Relaxed structures from a DFT study of a Ga dangling bond (backed by three N) near the interface of SiO2 on the polar faces of GaN

They can include metastable forms and reference structures, such as a clean host or a free molecule. Learned potentials proposed many of the starting structures, and made any amorphous part.

A reaction's end (Ga79H8N75O73Si33), relaxed in r2SCAN:
268
Lattice="11.4786 0 0 -0.4415 11.4701 0 0.483 -0.349 25.1699" pbc="T T T"
N 2.298 8.868 0.431
N 8.455 7.218 0.505
N 4.589 11.13 0.597
N 9.377 4.199 0.694
N 6.245 4.897 0.739
N 3.218 5.751 0.71
N 0.113 6.498 0.709
N 5.406 8.028 0.681
N 1.885 0.48 0.84
N 1.005 3.485 0.842
N 10.705 9.58 0.82
N 7.717 10.37 0.837
N 10.31 1.204 0.9
N 7.193 1.941 0.891
N 4.105 2.738 0.958
Ga 10.249 7.751 1.249
Ga 4.068 9.364 1.213
Ga 3.714 0.899 1.345
Ga 8.01 5.448 1.263
Ga 1.875 7.08 1.259
Ga 7.194 8.564 1.32
Ga 1.024 10.108 1.313
Ga 6.754 0.129 1.38
Ga 8.972 2.447 1.431
Ga 2.758 4.012 1.43
Ga 11.118 4.756 1.355
Ga 4.993 6.218 1.366
Ga 0.559 1.72 1.495
Ga 5.875 3.201 1.518
Ga 9.45 10.905 1.489
N 1.893 7.059 3.242
N 10.246 7.788 3.238
N 4.086 9.33 3.214
N 6.747 0.132 3.339
N 3.674 0.902 3.325
N 11.142 4.736 3.313
N 8.054 5.507 3.251
N 4.981 6.268 3.307
N 7.185 8.548 3.273
N 1.017 10.083 3.274
N 0.578 1.69 3.414
N 8.947 2.449 3.383
N 5.863 3.203 3.432
N 2.761 3.99 3.362
N 9.413 10.857 3.412
Ga 3.211 5.783 3.942
Ga 0.115 6.535 3.898
Ga 8.502 7.272 3.931
Ga 5.408 8.061 3.917
Ga 2.343 8.828 3.924
Ga 10.738 9.552 3.942
Ga 1.907 0.389 3.961
Ga 10.284 1.181 4.02
Ga 7.186 1.912 4.004
Ga 4.078 2.691 3.996
Ga 0.995 3.486 3.992
Ga 9.371 4.252 3.958
Ga 6.31 5.009 3.975
Ga 7.631 10.327 3.966
Ga 4.539 11.091 3.954
N 1.892 0.387 5.915
N 7.171 1.921 5.94
N 4.074 2.699 5.947
N 0.994 3.468 5.923
N 9.368 4.25 5.909
N 6.301 5.008 5.922
N 3.225 5.769 5.889
N 0.124 6.528 5.871
N 8.502 7.283 5.894
N 5.422 8.056 5.889
N 2.347 8.835 5.887
N 10.745 9.563 5.895
N 7.632 10.329 5.921
N 4.542 11.096 5.919
N 10.284 1.169 5.966
Ga 8.936 2.457 6.533
Ga 5.855 3.221 6.55
Ga 11.145 4.737 6.526
Ga 1.904 7.044 6.5
Ga 10.268 7.796 6.532
Ga 9.412 10.824 6.542
Ga 6.752 0.133 6.564
Ga 3.648 0.898 6.552
Ga 0.592 1.678 6.562
Ga 2.748 4 6.552
Ga 8.051 5.514 6.586
Ga 4.98 6.278 6.566
Ga 7.185 8.552 6.564
Ga 4.109 9.316 6.567
Ga 1.013 10.086 6.571
N 1.929 7.046 8.428
N 6.763 0.137 8.521
N 3.642 0.9 8.504
N 0.606 1.668 8.52
N 8.92 2.452 8.461
N 5.843 3.227 8.497
N 2.718 4.011 8.493
N 11.141 4.715 8.47
N 4.987 6.273 8.53
N 10.262 7.798 8.487
N 7.197 8.557 8.53
N 4.125 9.315 8.542
N 1.015 10.091 8.55
N 9.434 10.81 8.492
N 8.032 5.508 8.55
Ga 10.268 1.172 9.014
Ga 0.159 6.521 8.997
Ga 7.163 1.947 9.128
Ga 4.049 2.727 9.06
Ga 9.372 4.219 9.123
Ga 2.334 8.794 9.141
Ga 4.544 11.131 9.123
Ga 1.907 0.395 9.227
Ga 0.976 3.459 9.183
Ga 6.263 4.983 9.232
Ga 3.214 5.772 9.175
Ga 8.511 7.283 9.194
Ga 5.46 8.028 9.2
Ga 10.746 9.542 9.205
Ga 7.673 10.34 9.165
N 10.233 1.182 10.891
N 3.988 2.756 10.944
N 0.225 6.521 10.862
N 7.125 1.953 11.078
N 9.357 4.203 11.06
N 3.227 5.764 11.1
N 2.374 8.796 11.091
N 7.741 10.365 11.113
N 4.535 11.149 11.106
N 0.901 3.429 11.208
N 6.214 4.953 11.243
N 8.509 7.266 11.172
N 5.487 8.052 11.219
N 10.791 9.485 11.248
N 1.929 0.403 11.287
Ga 4.129 9.339 11.48
Ga 11.105 4.841 11.598
Ga 6.8 0.157 11.7
Ga 3.749 1.046 11.739
Ga 0.434 1.572 11.704
Ga 8.921 2.415 11.663
Ga 5.72 3.117 11.721
Ga 10.348 7.593 11.668
Ga 9.538 10.906 11.678
Ga 2.72 3.996 11.79
Ga 8.015 5.444 11.758
Ga 1.894 6.996 11.784
Ga 4.918 6.269 11.949
Ga 7.273 8.616 11.883
Ga 1.096 10.031 11.921
O 10.624 6.04 13.049
O 10.961 0.328 13.186
O 4.885 2.033 13.203
H 2.742 3.921 13.314
H 1.678 6.924 13.293
O 6.648 -0.172 13.44
O 8.937 1.991 13.427
O 8.176 5.269 13.546
O 7.419 8.934 13.677
O 1.473 9.759 13.668
O 4.832 6.407 13.774
Si 9.59 5.578 14.231
Si 9.824 0.931 14.251
Si 7.081 10.35 14.4
O 8.502 11.122 14.748
Si 4.967 2.404 14.809
O 6.055 3.627 14.872
O 3.149 8.054 14.922
O 10.144 4.267 14.972
Si 2.387 9.481 14.951
O 3.555 10.622 14.965
Si 3.957 6.665 15.108
O 9.572 6.856 15.225
O 3.515 2.869 15.346
O 2.88 5.442 15.279
O 10.58 1.687 15.463
O 5.454 1.18 15.734
O 0.994 3.488 15.654
O 6.111 10.221 15.707
Si 10.904 3.212 15.926
Si 2.508 4.002 15.916
O 7.36 5.837 16.021
H 0.759 6.367 16.02
Si 4.75 11.064 15.977
Si 6.779 4.305 16.159
O 1.534 9.561 16.311
Si 8.5 6.954 16.415
O 4.802 6.781 16.528
H 0.332 6.347 16.626
O 7.916 3.294 16.696
O 8.173 8.531 16.652
O 10.497 9.873 16.862
O 5.629 4.433 17.302
O 10.369 3.356 17.467
O 2.615 4.126 17.502
Si 0.494 9.612 17.518
Si 9.013 9.653 17.487
O 4.247 10.798 17.491
O 8.105 10.981 17.677
Si 5.282 5.93 17.847
O 9.125 6.474 17.832
Si 8.836 3.207 18.038
O 0.525 8.214 18.355
O 0.913 10.836 18.515
O 6.616 6.43 18.674
O 8.588 1.826 18.823
Si 2.749 4.876 18.908
O 4.071 5.822 18.906
Si 4.882 -0.169 19.018
Si 8.013 0.327 18.99
Si 8.155 5.979 19.041
O 9.357 9.194 19.009
O 6.422 0.298 19.145
O 8.376 4.371 19.078
O 1.465 5.819 19.198
O 3.983 1.162 19.266
Si 1.01 7.315 19.616
O 2.903 3.664 19.947
O 4.037 10.06 20.008
Si 1.196 -0.127 20.055
O 1.647 1.41 20.295
Si 3.128 2.107 20.28
O 2.301 8.039 20.261
O 8.148 11.086 20.336
O 8.624 6.632 20.434
Si 9.43 10.107 20.355
O 10.695 11.104 20.47
O 11.254 7.139 20.673
Si 2.884 9.386 20.944
O 1.679 10.461 21.04
Si 9.782 7.371 21.296
O 9.488 8.957 21.475
O 3.972 2.202 21.654
O 5.353 0.044 22.324
O 3.256 8.958 22.475
Si 4.836 1.483 22.795
O 9.66 6.756 22.816
O 5.74 8.966 23.398
O 4.92 4.476 23.499
O 11.064 4.597 23.534
O 1.129 7.656 23.497
O 6.05 2.244 23.566
O 9.777 2.236 23.61
O 8.364 4.423 23.625
O 2.327 5.049 23.552
O 6.974 6.569 23.648
O 1.118 1.202 23.722
O 7.789 -0.24 23.795
O 4.276 6.918 23.791
O 8.325 8.642 23.823
Si 2.29 8.715 23.775
Ga 5.601 10.705 23.772
O 9.913 10.66 23.817
O 3.697 1.042 23.935
Ga 0.763 5.907 23.917
Si 8.529 7.056 23.934
O 1.631 10.21 23.867
Si 9.792 3.776 24.039
Ga 6.605 4.011 23.959
Ga 10.854 0.901 24.096
Si 3.776 5.39 24.082
Si 5.736 7.566 24.079
Si 2.309 0.289 24.249
Si 8.446 10.177 24.236
H 7.647 1.56 25.034
H 1.497 3.082 24.988
H 11.133 9.352 24.973
H 4.667 2.413 25.113

A reaction's end (Ga79H8N75O73Si33), relaxed in r2SCAN:
268
Lattice="11.4786 0 0 -0.4415 11.4701 0 0.483 -0.349 25.1699" pbc="T T T"
N 2.304 8.857 0.431
N 8.461 7.21 0.51
N 4.596 11.122 0.601
N 9.383 4.191 0.697
N 6.251 4.89 0.742
N 3.224 5.742 0.714
N 0.119 6.489 0.714
N 5.413 8.02 0.683
N 1.89 0.47 0.843
N 1.011 3.477 0.845
N 10.711 9.572 0.823
N 7.723 10.364 0.843
N 10.316 1.196 0.902
N 7.199 1.934 0.894
N 4.112 2.731 0.963
Ga 4.073 9.356 1.215
Ga 3.72 0.892 1.347
Ga 8.016 5.44 1.267
Ga 1.881 7.071 1.263
Ga 10.255 7.744 1.254
Ga 7.2 8.557 1.324
Ga 1.03 10.098 1.314
Ga 6.76 0.122 1.383
Ga 8.979 2.44 1.434
Ga 2.764 4.005 1.434
Ga 11.124 4.748 1.36
Ga 4.999 6.211 1.369
Ga 0.565 1.712 1.498
Ga 5.882 3.195 1.522
Ga 9.457 10.898 1.493
N 1.899 7.053 3.246
N 10.252 7.782 3.242
N 4.092 9.324 3.215
N 6.754 0.127 3.342
N 3.68 0.897 3.327
N 11.148 4.73 3.317
N 8.062 5.502 3.255
N 4.988 6.263 3.309
N 7.192 8.543 3.276
N 1.023 10.077 3.276
N 0.584 1.685 3.417
N 8.954 2.444 3.386
N 5.87 3.197 3.435
N 2.768 3.985 3.367
N 9.42 10.852 3.416
Ga 3.217 5.778 3.945
Ga 0.121 6.529 3.903
Ga 8.508 7.267 3.936
Ga 5.415 8.056 3.919
Ga 2.349 8.822 3.927
Ga 10.744 9.546 3.946
Ga 1.913 0.383 3.961
Ga 10.29 1.177 4.024
Ga 7.194 1.907 4.007
Ga 4.085 2.686 3.998
Ga 1.001 3.481 3.996
Ga 9.377 4.247 3.963
Ga 6.318 5.004 3.977
Ga 7.638 10.321 3.969
Ga 4.546 11.085 3.955
N 1.897 0.383 5.915
N 7.181 1.917 5.943
N 4.082 2.695 5.948
N 1.001 3.466 5.927
N 9.376 4.248 5.915
N 6.309 5.006 5.924
N 3.232 5.767 5.892
N 0.129 6.524 5.876
N 8.508 7.279 5.9
N 5.429 8.052 5.891
N 2.353 8.831 5.89
N 10.75 9.558 5.899
N 7.639 10.325 5.924
N 4.55 11.091 5.918
N 10.29 1.166 5.97
Ga 3.655 0.892 6.548
Ga 8.945 2.456 6.54
Ga 5.865 3.219 6.549
Ga 11.152 4.734 6.534
Ga 1.908 7.041 6.504
Ga 10.274 7.792 6.539
Ga 9.418 10.821 6.546
Ga 6.76 0.131 6.566
Ga 0.599 1.675 6.566
Ga 2.755 3.997 6.552
Ga 8.058 5.51 6.593
Ga 4.989 6.275 6.568
Ga 7.191 8.549 6.568
Ga 4.116 9.312 6.568
Ga 1.018 10.083 6.572
N 1.932 7.045 8.433
N 6.771 0.137 8.523
N 3.648 0.894 8.497
N 0.614 1.668 8.523
N 8.93 2.455 8.469
N 5.857 3.228 8.495
N 2.729 4.009 8.492
N 11.15 4.713 8.48
N 4.997 6.272 8.533
N 10.267 7.795 8.494
N 7.2 8.557 8.533
N 4.133 9.312 8.542
N 9.44 10.811 8.496
N 8.039 5.505 8.558
N 1.019 10.091 8.55
Ga 10.276 1.173 9.018
Ga 4.063 2.72 9.044
Ga 0.164 6.519 9.01
Ga 7.172 1.947 9.13
Ga 9.383 4.221 9.139
Ga 2.34 8.797 9.137
Ga 4.552 11.129 9.121
Ga 1.914 0.394 9.225
Ga 0.99 3.459 9.188
Ga 6.269 4.982 9.24
Ga 3.222 5.773 9.172
Ga 8.511 7.282 9.198
Ga 5.465 8.025 9.207
Ga 10.75 9.542 9.209
Ga 7.679 10.34 9.168
N 10.243 1.188 10.897
N 4.013 2.74 10.921
N 0.227 6.527 10.879
N 7.136 1.955 11.079
N 9.37 4.21 11.083
N 3.231 5.771 11.095
N 2.378 8.807 11.086
N 7.747 10.369 11.117
N 4.544 11.148 11.103
N 0.926 3.435 11.212
N 8.498 7.271 11.168
N 5.486 8.05 11.23
N 10.792 9.49 11.25
N 1.936 0.405 11.286
N 6.217 4.954 11.256
Ga 4.134 9.343 11.48
Ga 11.119 4.854 11.626
Ga 6.806 0.16 11.701
Ga 3.758 1.043 11.734
Ga 0.447 1.579 11.699
Ga 8.929 2.418 11.669
Ga 5.728 3.114 11.723
Ga 10.334 7.604 11.677
Ga 9.543 10.913 11.686
Ga 2.761 3.988 11.769
Ga 8.019 5.452 11.777
Ga 1.902 7.011 11.771
Ga 7.272 8.62 11.886
Ga 1.097 10.034 11.918
Ga 4.914 6.267 11.968
O 10.528 6.128 13.035
O 10.955 0.335 13.199
O 4.89 2.029 13.203
H 2.976 3.895 13.273
H 1.697 6.976 13.284
O 6.643 -0.175 13.44
O 8.925 1.995 13.433
O 8.145 5.28 13.576
H 0.86 4.401 13.652
H 0.976 5.134 13.664
O 7.418 8.935 13.683
O 1.466 9.761 13.664
O 4.778 6.399 13.794
Si 9.562 5.604 14.249
Si 9.813 0.936 14.259
Si 7.075 10.352 14.404
Si 4.948 2.411 14.808
O 8.492 11.126 14.757
O 6.023 3.644 14.886
O 10.165 4.288 14.96
O 3.112 8.055 14.955
Si 2.372 9.493 14.955
O 3.553 10.621 14.956
Si 3.912 6.661 15.135
O 3.489 2.872 15.34
O 2.819 5.449 15.329
O 9.586 6.842 15.291
O 10.553 1.702 15.476
O 5.436 1.188 15.735
O 6.103 10.228 15.711
O 0.976 3.471 15.768
Si 10.871 3.222 15.954
Si 2.498 3.992 15.964
O 7.344 5.845 16.046
Si 4.739 11.069 15.975
Si 6.75 4.316 16.174
O 1.514 9.609 16.308
Si 8.489 6.951 16.458
O 4.765 6.776 16.551
O 7.881 3.296 16.705
O 8.157 8.528 16.679
O 10.475 9.881 16.858
O 5.609 4.442 17.325
O 10.316 3.375 17.485
O 2.669 4.096 17.543
Si 0.471 9.606 17.512
Si 8.999 9.659 17.499
O 4.229 10.805 17.486
O 8.086 10.982 17.69
Si 5.254 5.936 17.873
O 9.098 6.472 17.879
Si 8.788 3.211 18.056
O 0.509 8.171 18.289
O 0.881 10.8 18.548
O 6.585 6.445 18.696
O 8.553 1.826 18.837
Si 2.743 4.867 18.942
O 4.056 5.826 18.948
Si 4.857 -0.17 19.017
Si 7.988 0.323 19.003
O 9.364 9.207 19.019
O 8.318 4.367 19.101
Si 8.116 5.978 19.074
O 6.398 0.288 19.155
O 1.446 5.804 19.186
O 3.963 1.165 19.266
Si 0.978 7.304 19.581
O 2.879 3.664 19.992
O 4.006 10.056 20
Si 1.176 -0.136 20.079
O 2.255 8.049 20.231
O 1.632 1.402 20.303
Si 3.112 2.1 20.295
O 8.128 11.084 20.347
Si 9.415 10.112 20.372
O 8.585 6.627 20.467
O 10.675 11.113 20.506
O 11.22 7.141 20.638
Si 2.858 9.376 20.936
O 1.664 10.461 21.065
Si 9.764 7.369 21.299
O 9.468 8.954 21.484
O 3.967 2.183 21.661
O 5.354 0.031 22.329
O 3.246 8.926 22.456
Si 4.84 1.471 22.799
O 9.668 6.755 22.822
O 5.734 8.957 23.399
O 4.924 4.466 23.504
O 11.068 4.589 23.535
O 1.126 7.647 23.501
O 6.057 2.235 23.564
O 9.783 2.227 23.613
O 8.37 4.414 23.627
O 2.331 5.042 23.557
O 1.125 1.188 23.723
O 6.979 6.56 23.651
O 7.794 -0.249 23.798
O 4.281 6.908 23.795
O 8.322 8.634 23.833
Si 2.295 8.7 23.772
O 9.918 10.65 23.821
Ga 5.607 10.697 23.776
O 3.705 1.035 23.945
Ga 0.765 5.899 23.922
Si 8.534 7.048 23.939
O 1.65 10.2 23.869
Si 9.797 3.767 24.041
Ga 6.61 4.003 23.961
Ga 10.861 0.892 24.098
Si 3.781 5.381 24.087
Si 5.74 7.558 24.082
Si 8.451 10.169 24.241
Si 2.317 0.279 24.252
H 7.654 1.552 25.037
H 1.504 3.076 24.991
H 11.138 9.342 24.976
H 4.673 2.407 25.117

A reaction's end (Ga79H8N75O73Si33), relaxed in r2SCAN:
268
Lattice="11.4786 0 0 -0.4415 11.4701 0 0.483 -0.349 25.1699" pbc="T T T"
N 2.295 8.865 0.444
N 8.455 7.223 0.517
N 4.589 11.128 0.606
N 9.373 4.202 0.706
N 3.215 5.752 0.727
N 0.109 6.498 0.724
N 5.405 8.027 0.695
N 6.242 4.901 0.75
N 10.706 9.583 0.831
N 7.717 10.367 0.838
N 1.884 0.48 0.854
N 10.308 1.207 0.91
N 7.189 1.944 0.898
N 1.004 3.491 0.856
N 4.102 2.745 0.971
Ga 4.066 9.364 1.224
Ga 3.716 0.903 1.35
Ga 8.007 5.452 1.274
Ga 1.871 7.08 1.273
Ga 10.248 7.755 1.261
Ga 7.192 8.565 1.332
Ga 1.024 10.109 1.327
Ga 6.755 0.13 1.382
Ga 8.969 2.451 1.439
Ga 11.114 4.759 1.369
Ga 4.99 6.22 1.382
Ga 0.558 1.725 1.502
Ga 5.873 3.206 1.529
Ga 2.755 4.017 1.451
Ga 9.447 10.907 1.494
N 10.243 7.799 3.249
N 4.082 9.338 3.228
N 6.744 0.144 3.343
N 3.675 0.916 3.332
N 11.138 4.748 3.327
N 8.05 5.52 3.263
N 4.975 6.278 3.325
N 1.889 7.068 3.256
N 7.18 8.558 3.283
N 1.016 10.092 3.289
N 0.577 1.705 3.422
N 8.942 2.464 3.39
N 5.861 3.216 3.442
N 2.759 4.004 3.384
N 9.408 10.869 3.417
Ga 0.112 6.547 3.913
Ga 8.499 7.285 3.943
Ga 5.405 8.072 3.93
Ga 2.34 8.833 3.941
Ga 10.733 9.564 3.949
Ga 1.908 0.404 3.961
Ga 10.28 1.196 4.019
Ga 7.182 1.923 4.011
Ga 4.079 2.703 4.008
Ga 0.989 3.501 4.007
Ga 9.367 4.266 3.97
Ga 6.308 5.021 3.989
Ga 3.205 5.799 3.965
Ga 7.625 10.339 3.971
Ga 4.537 11.102 3.961
N 1.894 0.411 5.912
N 7.166 1.941 5.947
N 0.988 3.493 5.94
N 9.367 4.275 5.921
N 6.297 5.029 5.938
N 3.215 5.796 5.919
N 0.119 6.55 5.885
N 8.497 7.305 5.905
N 5.417 8.072 5.905
N 2.342 8.84 5.909
N 10.739 9.585 5.901
N 7.621 10.348 5.923
N 4.538 11.112 5.928
N 10.278 1.194 5.961
N 4.076 2.72 5.959
Ga 8.932 2.481 6.537
Ga 11.141 4.768 6.55
Ga 1.881 7.058 6.544
Ga 10.263 7.816 6.544
Ga 9.4 10.852 6.534
Ga 6.748 0.155 6.574
Ga 3.648 0.919 6.559
Ga 0.586 1.695 6.557
Ga 5.858 3.243 6.567
Ga 2.747 4.018 6.558
Ga 8.049 5.538 6.601
Ga 4.977 6.295 6.585
Ga 7.18 8.573 6.575
Ga 4.105 9.334 6.577
Ga 1.013 10.112 6.559
N 6.756 0.168 8.532
N 3.646 0.932 8.513
N 0.602 1.688 8.509
N 8.914 2.484 8.461
N 5.852 3.259 8.518
N 2.724 4.033 8.499
N 11.14 4.757 8.497
N 1.886 7.061 8.501
N 10.254 7.836 8.491
N 7.181 8.586 8.538
N 1.026 10.131 8.525
N 9.412 10.854 8.473
N 8.035 5.541 8.562
N 4.98 6.291 8.56
N 4.117 9.339 8.559
Ga 10.26 1.208 9.009
Ga 7.169 1.974 9.148
Ga 4.059 2.756 9.071
Ga 9.371 4.244 9.139
Ga 0.09 6.557 9.095
Ga 2.322 8.84 9.127
Ga 4.543 11.158 9.135
Ga 1.908 0.427 9.22
Ga 0.976 3.479 9.169
Ga 3.21 5.783 9.18
Ga 8.509 7.323 9.214
Ga 5.452 8.052 9.218
Ga 10.742 9.601 9.167
Ga 7.665 10.368 9.168
Ga 6.282 5.013 9.261
N 10.227 1.243 10.887
N 4.008 2.801 10.955
N 0.085 6.577 11.01
N 7.132 1.98 11.103
N 0.928 3.432 11.146
N 9.364 4.224 11.062
N 3.195 5.793 11.146
N 2.345 8.831 11.112
N 10.802 9.624 11.114
N 7.728 10.398 11.118
N 4.53 11.171 11.121
N 8.499 7.326 11.157
N 5.454 8.069 11.241
N 1.949 0.442 11.286
N 6.248 4.994 11.291
Ga 4.116 9.369 11.503
Ga 1.832 7.039 11.555
Ga 9.533 10.961 11.635
Ga 6.798 0.184 11.723
Ga 3.76 1.085 11.749
Ga 0.442 1.601 11.672
Ga 8.927 2.451 11.7
Ga 5.738 3.153 11.742
Ga 11.115 4.786 11.665
Ga 2.699 3.988 11.8
Ga 8.083 5.513 11.78
Ga 10.278 7.846 11.849
Ga 7.258 8.638 11.88
Ga 1.044 10.1 11.916
Ga 4.928 6.284 11.976
O 10.992 0.297 13.157
O 4.881 2.04 13.203
H 2.694 3.939 13.322
O 11.202 5.25 13.428
H 1.126 6.518 13.408
H 10.378 7.97 13.373
O 6.649 -0.119 13.47
O 9.008 1.976 13.457
O 8.503 5.33 13.514
H 1.695 7.054 13.473
O 1.471 9.698 13.636
O 7.298 8.925 13.677
O 4.799 6.265 13.802
Si 9.87 0.87 14.256
Si 9.873 5.321 14.346
Si 7.061 10.354 14.402
O 8.52 11.064 14.711
Si 4.961 2.399 14.813
O 3.144 7.988 14.806
O 6.127 3.551 14.884
Si 2.394 9.431 14.916
O 3.57 10.558 14.929
Si 3.938 6.6 15.128
O 3.501 2.91 15.29
O 9.911 4.029 15.302
O 2.775 5.456 15.337
O 9.876 6.616 15.347
O 10.652 1.52 15.514
O 6.116 10.24 15.732
O 5.368 1.16 15.754
O 0.938 3.454 15.778
Si 2.466 3.977 15.939
O 7.501 5.706 16.014
Si 4.723 11.036 15.979
Si 10.879 3.027 16.088
Si 6.852 4.207 16.191
O 1.574 9.463 16.293
Si 8.687 6.78 16.423
O 4.798 6.742 16.529
O 8.321 8.366 16.601
O 7.87 3.129 16.826
O 10.549 9.816 16.866
O 5.647 4.398 17.268
O 2.697 4.042 17.512
Si 0.54 9.528 17.51
Si 9.068 9.527 17.47
O 4.175 10.738 17.471
O 10.364 3.074 17.643
O 8.133 10.84 17.684
Si 5.309 5.879 17.842
O 9.192 6.331 17.898
Si 8.804 3.044 18.157
O 0.563 8.119 18.331
O 0.98 10.745 18.507
O 6.653 6.356 18.664
O 8.515 1.673 18.942
Si 2.789 4.805 18.911
O 4.107 5.76 18.913
Si 7.996 0.151 19.006
O 9.404 9.059 18.994
Si 4.405 11.205 19.009
O 6.406 0.097 19.12
Si 8.174 5.871 19.075
O 8.366 4.257 19.156
O 1.491 5.734 19.163
O 4.016 1.104 19.282
Si 1.015 7.215 19.603
Si 1.196 -0.204 20.035
O 2.913 3.598 19.955
O 3.975 9.979 20.001
O 1.668 1.324 20.289
Si 3.14 2.041 20.286
O 2.285 7.937 20.291
Si 9.456 9.992 20.329
O 8.12 10.891 20.345
O 10.674 11.055 20.383
O 8.618 6.548 20.47
O 11.258 7.004 20.652
Si 2.842 9.304 20.955
O 1.617 10.357 21.051
Si 9.804 7.277 21.301
O 9.576 8.873 21.47
O 3.966 2.162 21.666
O 5.35 0.021 22.335
O 3.243 8.917 22.488
Si 4.841 1.462 22.808
O 9.672 6.713 22.841
O 5.744 8.955 23.409
O 4.91 4.455 23.523
O 1.106 7.657 23.521
O 6.056 2.23 23.57
O 9.773 2.227 23.626
O 8.36 4.407 23.635
O 11.073 4.575 23.55
O 2.324 5.054 23.567
O 1.124 1.201 23.734
O 6.982 6.565 23.664
O 7.791 -0.245 23.8
O 4.287 6.904 23.806
O 8.345 8.64 23.809
Si 2.277 8.707 23.793
Ga 5.606 10.693 23.782
O 9.919 10.66 23.821
Ga 0.754 5.903 23.932
Si 8.537 7.054 23.943
O 1.639 10.21 23.877
O 3.706 1.033 23.957
Ga 6.602 4 23.969
Ga 10.859 0.9 24.105
Si 9.79 3.768 24.051
Si 3.775 5.383 24.099
Si 5.741 7.558 24.094
Si 8.452 10.173 24.235
Si 2.313 0.287 24.263
H 7.643 1.565 25.041
H 1.499 3.093 25.002
H 11.136 9.353 24.983
H 4.657 2.426 25.125
